Relaxed structures: Fm-3m Al(100) on Cm AlGa3N4(010) [wurtzite (11-20)]

14 cells of Al(100) on 2 of AlGa3N4(010), with [011] along [001]; the film is strained by +4.4% and −2.7% in the plane and −0.7% along its normal. The learned potential PET-MAD placed the film on the substrate, for up to three pairs of terminations. DFT then relaxed up to 6 Å on each side of the interface, with the rest of the substrate held and the rest of the film rigid, and the same atoms of each slab alone.

The interface (Al108Ga72N96), relaxed in r2SCAN+rVV10:
276
Lattice="5.4754 0 0 0.0019 20.5485 0 0 0 43.2" pbc="T T F"
N 0.877 0.645 6.82
N 0.878 10.92 6.82
N 2.756 3.216 6.928
N 0.904 5.853 6.862
N 2.712 8.364 6.876
N 2.757 13.491 6.928
N 0.905 16.127 6.862
N 2.713 18.639 6.876
Ga 1.083 2.449 7.085
Ga 2.538 5.029 7.069
Al 1.093 7.612 7.103
Ga 2.558 10.172 7.072
Ga 1.083 12.723 7.085
Ga 2.539 15.303 7.069
Al 1.094 17.886 7.103
Ga 2.558 20.446 7.072
Ga 5.45 0.002 8.388
N 3.646 0.691 8.429
Al 3.665 2.589 8.421
N 5.436 3.203 8.439
Ga 5.462 5.155 8.389
N 3.65 5.781 8.43
Ga 3.67 7.72 8.4
Ga 5.451 10.276 8.388
N 3.647 10.965 8.429
Al 3.666 12.863 8.421
N 5.436 13.478 8.439
Ga 5.463 15.429 8.389
N 3.65 16.055 8.43
Ga 3.671 17.995 8.4
N 0.036 8.324 8.453
N 0.037 18.598 8.453
Ga 2.737 0.014 10.046
N 0.9 0.633 10.009
Ga 0.919 2.582 10.046
N 2.783 3.173 10.027
Ga 2.731 5.136 10.04
N 0.909 5.814 10.014
Al 0.922 7.716 10.046
N 2.714 8.336 10.022
Ga 2.739 10.288 10.046
N 0.901 10.908 10.009
Ga 0.92 12.856 10.046
N 2.785 13.447 10.027
Ga 2.732 15.41 10.04
N 0.91 16.088 10.014
Al 0.923 17.991 10.046
N 2.715 18.61 10.022
Ga 0 -0.001 11.602
N 3.658 0.689 11.602
Al 3.653 2.587 11.602
N 5.441 3.205 11.602
Ga 0.01 5.158 11.602
N 3.652 5.774 11.602
Ga 3.652 7.718 11.602
N 0.042 8.312 11.602
Ga 0.001 10.273 11.602
N 3.659 10.964 11.602
Al 3.654 12.861 11.602
N 5.442 13.48 11.602
Ga 0.011 15.432 11.602
N 3.653 16.049 11.602
Ga 3.653 17.992 11.602
N 0.042 18.586 11.602
Ga 2.747 0.021 13.183
N 0.914 0.637 13.183
Ga 0.914 2.581 13.183
N 2.779 3.175 13.183
Ga 2.738 5.136 13.183
N 0.921 5.827 13.183
Al 0.916 7.724 13.183
N 2.704 8.342 13.183
Ga 2.748 10.295 13.183
N 0.915 10.912 13.183
Ga 0.915 12.855 13.183
N 2.78 13.449 13.183
Ga 2.739 15.41 13.183
N 0.922 16.101 13.183
Al 0.917 17.998 13.183
N 2.704 18.617 13.183
Ga 0 -0.001 14.764
N 3.658 0.689 14.764
Al 3.653 2.587 14.764
N 5.441 3.205 14.764
Ga 0.01 5.158 14.764
N 3.652 5.774 14.764
Ga 3.652 7.718 14.764
N 0.042 8.312 14.764
Ga 0.001 10.273 14.764
N 3.659 10.964 14.764
Al 3.654 12.861 14.764
N 5.442 13.48 14.764
Ga 0.011 15.432 14.764
N 3.653 16.049 14.764
Ga 3.653 17.992 14.764
N 0.042 18.586 14.764
Ga 2.747 0.021 16.345
N 0.914 0.637 16.345
Ga 0.914 2.581 16.345
N 2.779 3.175 16.345
Ga 2.738 5.136 16.345
N 0.921 5.827 16.345
Al 0.916 7.724 16.345
N 2.704 8.342 16.345
Ga 2.748 10.295 16.345
N 0.915 10.912 16.345
Ga 0.915 12.855 16.345
N 2.78 13.449 16.345
Ga 2.739 15.41 16.345
N 0.922 16.101 16.345
Al 0.917 17.998 16.345
N 2.704 18.617 16.345
Ga 0 -0.001 17.925
N 3.658 0.689 17.925
Al 3.653 2.587 17.925
N 5.441 3.205 17.925
Ga 0.01 5.158 17.925
N 3.652 5.774 17.925
Ga 3.652 7.718 17.925
N 0.042 8.312 17.925
Ga 0.001 10.273 17.925
N 3.659 10.964 17.925
Al 3.654 12.861 17.925
N 5.442 13.48 17.925
Ga 0.011 15.432 17.925
N 3.653 16.049 17.925
Ga 3.653 17.992 17.925
N 0.042 18.586 17.925
Ga 2.74 0.018 19.494
N 0.916 0.649 19.494
Ga 0.916 2.588 19.501
N 2.775 3.188 19.499
Ga 2.739 5.148 19.519
N 0.916 5.827 19.516
Al 0.918 7.73 19.518
N 2.715 8.34 19.518
Ga 2.754 10.294 19.521
N 0.915 10.903 19.515
Ga 0.918 12.847 19.509
N 2.781 13.444 19.504
Ga 2.739 15.402 19.499
N 0.929 16.091 19.491
Al 0.924 17.989 19.478
N 2.702 18.621 19.482
Ga 3.661 17.985 21.048
N 0.027 18.598 21.017
N 3.655 0.691 21.067
Al 3.657 2.587 21.064
N 5.444 3.207 21.081
Ga 0.004 5.157 21.099
N 3.643 5.771 21.121
Ga 3.661 7.72 21.109
N 0.051 8.314 21.109
Ga 0.007 10.281 21.114
N 3.659 10.957 21.113
Al 3.668 12.86 21.08
N 5.46 13.469 21.096
Ga 0.011 15.415 21.064
N 3.665 16.048 21.061
Ga 5.464 20.544 21.053
N 0.914 0.63 22.625
N 2.769 3.156 22.648
N 2.8 13.503 22.645
N 0.929 16.114 22.6
Al 0.911 17.994 22.562
N 2.688 18.611 22.583
Ga 2.734 20.532 22.625
Ga 0.921 2.557 22.651
Ga 2.734 5.115 22.716
N 0.92 5.809 22.692
Al 0.925 7.717 22.702
N 2.708 8.349 22.692
Ga 2.751 10.305 22.722
N 0.931 10.953 22.688
Ga 0.95 12.904 22.708
Ga 2.756 15.461 22.656
Al 3.664 2.474 24.15
N 0.005 18.572 24.094
N 3.627 0.586 24.227
N 5.424 3.131 24.207
N 0.03 8.348 24.224
N 3.679 11.046 24.248
Al 3.745 12.93 24.154
N 0.006 13.602 24.248
Ga 0.029 20.544 24.199
Ga 0.024 5.111 24.261
N 3.639 5.734 24.295
Ga 3.637 7.712 24.273
Ga 0.034 10.329 24.275
Ga 0.048 15.616 24.271
N 3.636 16.137 24.253
Ga 3.566 18.108 24.275
Al 1.025 18.206 25.636
Al 2.381 16.011 25.664
Al 3.206 20.291 25.939
Al 0.377 2.755 26.028
Al 3.272 5.421 26.135
Al 0.41 8.228 26.088
Al 3.303 11.034 26.12
Al 0.534 13.769 26.086
Al 0.62 0.067 26.625
Al 3.027 2.624 26.649
Al 0.628 5.497 26.649
Al 3.066 8.317 26.629
Al 0.656 11.069 26.61
Al 3.186 13.763 26.617
Al 4.703 15.673 28.045
Al 4.601 18.59 27.993
Al 1.922 18.604 28.208
Al 4.585 4.012 28.328
Al 4.593 6.883 28.33
Al 4.625 9.731 28.334
Al 1.911 15.664 28.281
Al 4.589 1.147 28.375
Al 4.644 12.577 28.373
Al 1.916 1.1 28.531
Al 1.841 3.993 28.471
Al 1.877 6.883 28.459
Al 1.882 9.77 28.477
Al 1.875 12.632 28.477
Al 3.285 17.137 30.216
Al 0.531 17.165 30.209
Al 0.513 20.022 30.246
Al 3.28 20.012 30.243
Al 3.25 5.417 30.337
Al 0.504 8.335 30.34
Al 3.279 14.241 30.271
Al 0.514 14.263 30.256
Al 0.497 2.492 30.356
Al 3.261 2.524 30.413
Al 0.486 5.419 30.379
Al 3.263 8.329 30.389
Al 0.507 11.235 30.401
Al 3.269 11.263 30.358
Al 1.885 1.002 32.318
Al 4.623 1.002 32.318
Al 1.885 3.938 32.318
Al 4.623 3.938 32.318
Al 1.885 6.873 32.318
Al 4.623 6.873 32.318
Al 1.886 9.809 32.318
Al 4.623 9.809 32.318
Al 1.886 12.744 32.318
Al 4.624 12.744 32.318
Al 1.886 15.68 32.318
Al 4.624 15.68 32.318
Al 1.887 18.615 32.318
Al 4.624 18.615 32.318
Al 0.512 2.47 34.316
Al 3.25 2.47 34.316
Al 0.513 5.405 34.316
Al 3.25 5.405 34.316
Al 0.513 8.341 34.316
Al 3.251 8.341 34.316
Al 0.513 11.276 34.316
Al 3.251 11.276 34.316
Al 0.513 14.212 34.316
Al 3.251 14.212 34.316
Al 0.514 17.147 34.316
Al 3.252 17.147 34.316
Al 0.514 20.083 34.316
Al 3.252 20.083 34.316
Al 1.88 0.998 36.334
Al 4.618 0.998 36.334
Al 1.881 3.933 36.334
Al 4.618 3.933 36.334
Al 1.881 6.869 36.334
Al 4.619 6.869 36.334
Al 1.881 9.804 36.334
Al 4.619 9.804 36.334
Al 1.882 12.74 36.334
Al 4.619 12.74 36.334
Al 1.882 15.675 36.334
Al 4.62 15.675 36.334
Al 1.882 18.611 36.334
Al 4.62 18.611 36.334

The strained slab of Fm-3m Al(100) alone (Al84), relaxed in r2SCAN+rVV10:
84
Lattice="5.4754 0 0 0.0019 20.5485 0 0 0 23.04" pbc="T T F"
Al 0.548 2.466 6.51
Al 3.286 2.466 6.51
Al 0.549 5.402 6.51
Al 3.286 5.401 6.51
Al 0.549 8.337 6.51
Al 3.286 8.337 6.511
Al 0.549 11.273 6.511
Al 3.287 11.272 6.511
Al 0.549 14.208 6.511
Al 3.287 14.208 6.511
Al 0.55 17.144 6.511
Al 3.287 17.143 6.511
Al 0.55 20.079 6.511
Al 3.288 20.079 6.511
Al 1.918 0.999 8.502
Al 4.656 0.999 8.502
Al 1.918 3.934 8.501
Al 4.656 3.934 8.501
Al 1.918 6.87 8.501
Al 4.656 6.87 8.501
Al 1.918 9.805 8.502
Al 4.656 9.805 8.502
Al 1.919 12.741 8.502
Al 4.656 12.74 8.502
Al 1.919 15.676 8.502
Al 4.657 15.676 8.502
Al 1.919 18.611 8.502
Al 4.657 18.611 8.502
Al 0.55 2.467 10.497
Al 3.287 2.467 10.497
Al 0.55 5.402 10.497
Al 3.288 5.402 10.497
Al 0.55 8.338 10.497
Al 3.288 8.338 10.497
Al 0.55 11.273 10.497
Al 3.288 11.273 10.497
Al 0.551 14.209 10.497
Al 3.288 14.209 10.497
Al 0.551 17.144 10.498
Al 3.289 17.144 10.498
Al 0.551 20.08 10.497
Al 3.289 20.08 10.497
Al 1.92 0.999 12.523
Al 4.657 0.999 12.523
Al 1.92 3.935 12.523
Al 4.658 3.935 12.523
Al 1.92 6.87 12.523
Al 4.658 6.87 12.523
Al 1.921 9.806 12.523
Al 4.658 9.806 12.523
Al 1.921 12.741 12.523
Al 4.659 12.741 12.523
Al 1.921 15.677 12.523
Al 4.659 15.677 12.523
Al 1.921 18.612 12.523
Al 4.659 18.612 12.523
Al 0.547 2.467 14.521
Al 3.285 2.467 14.521
Al 0.548 5.402 14.521
Al 3.285 5.402 14.521
Al 0.548 8.338 14.521
Al 3.286 8.338 14.521
Al 0.548 11.273 14.521
Al 3.286 11.273 14.521
Al 0.548 14.209 14.521
Al 3.286 14.209 14.521
Al 0.549 17.144 14.521
Al 3.286 17.144 14.521
Al 0.549 20.08 14.521
Al 3.287 20.08 14.521
Al 1.915 0.995 16.538
Al 4.653 0.995 16.538
Al 1.916 3.93 16.538
Al 4.653 3.93 16.538
Al 1.916 6.866 16.538
Al 4.654 6.866 16.538
Al 1.916 9.801 16.538
Al 4.654 9.801 16.538
Al 1.916 12.737 16.538
Al 4.654 12.737 16.538
Al 1.917 15.672 16.538
Al 4.654 15.672 16.538
Al 1.917 18.608 16.538
Al 4.655 18.608 16.538
